Relaxed crystal structures

Ca2CuAl4Ge2 (I4/mmm), relaxed in r2SCAN:
{"group": "I4/mmm", "cell": {"a": 4.214, "c": 19.692}, "sites": [["Ca", "4e", 0, 0, 0.1878], ["Cu", "2a", 0, 0, 0], ["Al", "8g", 0, 0.5, 0.0678], ["Ge", "4e", 0, 0, 0.3466]]}
